Relaxed surfaces of ZrTi3C2 (R-3m)

Miller indices refer to the conventional cell with roughly a = 6.2 Å, c = 15.3 Å. A slab's termination, or an adsorbate's site, needn't be the most stable one. Unless it was free, the lattice is the bulk crystal's, which may come from another functional.

A (01-12) slab (12 C, 18 Ti and 6 Zr atoms), relaxed in r2SCAN with the first 12 atoms held:
36
Lattice="6.2225 0 0 0 6.2785 0 0 0 26.2293" pbc="T T F"
Ti 1.69 1.441 11.919
Ti 1.69 4.837 11.919
C 0.113 0 12.026
C 3.224 0 12.026
Ti 4.757 1.441 12.133
Ti 4.757 4.837 12.133
Ti 6.212 0 14.162
C 4.807 1.57 14.236
Zr 0.206 3.139 14.189
C 4.807 4.709 14.236
Zr 3.187 0 14.283
Ti 3.403 3.139 14.31
C 0.024 3.139 7.535
C 3.153 3.139 7.53
Ti 1.596 1.716 7.748
Ti 4.705 1.754 7.686
Ti 4.705 4.524 7.686
Ti 1.596 4.562 7.748
Ti 3.072 3.139 9.743
Zr 3.257 0 9.768
C 1.639 1.581 9.826
C 1.639 4.697 9.826
Ti 0.248 0 9.868
Zr 0.001 3.139 9.876
Ti 4.844 1.698 16.358
C 0.169 3.139 16.447
C 3.265 3.139 16.407
Ti 4.844 4.581 16.358
Ti 1.699 1.685 16.511
Ti 1.699 4.593 16.511
Ti 0.384 0 18.404
Zr 3.325 0 18.51
Ti 3.146 3.139 18.48
C 1.757 1.55 18.677
Zr 0.174 3.139 18.657
C 1.757 4.729 18.677

A (0001) slab (12 C, 18 Ti and 6 Zr atoms), relaxed in r2SCAN with the first 12 atoms held:
36
Lattice="6.2785 0 0 -3.1392 5.4373 0 0 0 28.9885" pbc="T T F"
C 0 3.625 12.558
Zr 3.139 1.812 13.742
Ti 0 1.961 13.902
Ti -1.441 4.457 13.902
Ti 1.441 4.457 13.902
C 3.139 0 15.086
C -1.57 2.719 15.086
C 1.57 2.719 15.086
Ti 1.698 0.98 16.271
Ti 4.581 0.98 16.271
Ti 3.139 3.477 16.271
Zr 0 3.625 16.431
C 0 0 7.8
Zr 0 3.625 8.671
Ti 1.438 0.83 8.885
Ti 4.841 0.83 8.885
Ti 3.139 3.777 8.885
C 0 1.829 10.037
C -1.555 4.523 10.037
C 1.555 4.523 10.037
Ti -1.442 2.792 11.221
Ti 1.442 2.792 11.221
Ti 0 5.29 11.221
Zr 0 0 11.425
C 3.139 1.812 17.616
Zr 0 0 18.792
Ti 3.139 0.154 18.966
Ti 1.703 2.642 18.966
Ti 4.575 2.642 18.966
C 1.58 0.912 20.153
C 4.699 0.912 20.153
C 3.139 3.613 20.153
Ti 0 1.699 21.261
Ti -1.668 4.588 21.261
Ti 1.668 4.588 21.261
Zr 3.139 1.812 21.539

A (10-11) slab (8 C, 12 Ti and 4 Zr atoms), relaxed in r2SCAN with the first 12 atoms held:
24
Lattice="6.2225 0 0 -3.055 5.4209 0 0 0 23.9845" pbc="T T F"
C 0.056 1.785 10.059
C 3.167 1.785 10.059
C 1.64 4.496 10.059
Ti 4.745 0.863 11.172
Ti 1.59 1.038 11.296
Ti 3.044 3.526 11.296
Zr 0.019 3.625 11.366
C 1.64 2.678 12.619
Zr 3.261 1.731 13.871
Ti 0.236 1.829 13.941
Ti 1.69 4.318 13.941
Ti -1.465 4.492 14.065
C 4.577 0.962 7.698
Zr -3.047 5.416 8.626
Ti 3.256 0.079 8.839
Ti 4.697 2.545 8.839
Ti 1.631 2.683 8.969
C 1.636 0.851 15.201
C 0.117 3.567 15.157
C 3.229 3.578 15.201
Ti 1.667 2.662 16.258
Ti -1.421 2.818 16.355
Ti 0.015 5.275 16.355
Zr -2.974 5.374 16.554

A (01-15) slab (16 C, 24 Ti and 8 Zr atoms), relaxed in r2SCAN with the first 23 atoms held:
48
Lattice="6.2785 0 0 3.1392 10.378 0 0 0 26.3316" pbc="T T F"
C 1.57 2.205 10.882
C 4.709 2.205 10.882
C 6.278 7.394 10.882
Ti 3.139 3.444 11.547
Zr 6.278 3.652 11.614
Ti 4.837 8.776 11.651
Ti 7.72 8.776 11.651
C 6.278 10.209 12.207
Ti 1.698 1.265 12.763
Ti 4.581 1.265 12.763
Zr 3.139 6.389 12.8
Ti 6.278 6.596 12.867
C 3.139 2.646 13.532
C 4.709 7.835 13.532
C 7.848 7.835 13.532
Ti 3.139 9.074 14.197
Ti 1.698 4.028 14.3
Ti 4.581 4.028 14.3
Zr 6.278 9.282 14.264
C 3.139 5.461 14.857
Zr 6.278 1.641 15.449
Ti 4.581 6.895 15.413
Ti 7.976 6.895 15.413
Zr 6.278 5.537 7.578
Ti 3.139 5.592 7.965
C 4.692 6.973 8.219
C 7.865 6.973 8.219
Ti 1.422 3.16 9.041
Ti 4.856 3.16 9.041
Ti 6.278 8.155 8.962
Zr 3.139 8.359 8.963
C 6.278 4.582 9.567
Zr 3.139 0.742 10.163
Ti 4.827 6.005 10.157
Ti 7.73 6.005 10.157
Ti 6.278 0.923 10.333
Ti 3.139 1.844 15.553
C 1.579 3.109 16.188
C 4.699 3.109 16.188
C 3.139 8.181 16.263
Ti 4.528 9.646 16.769
Ti 8.029 9.646 16.769
Ti 6.278 4.302 16.863
Zr 3.139 4.538 16.927
C 6.278 0.582 17.538
Ti 1.402 2.079 18.001
Ti 4.877 2.079 18.001
C 6.278 3.335 18.589
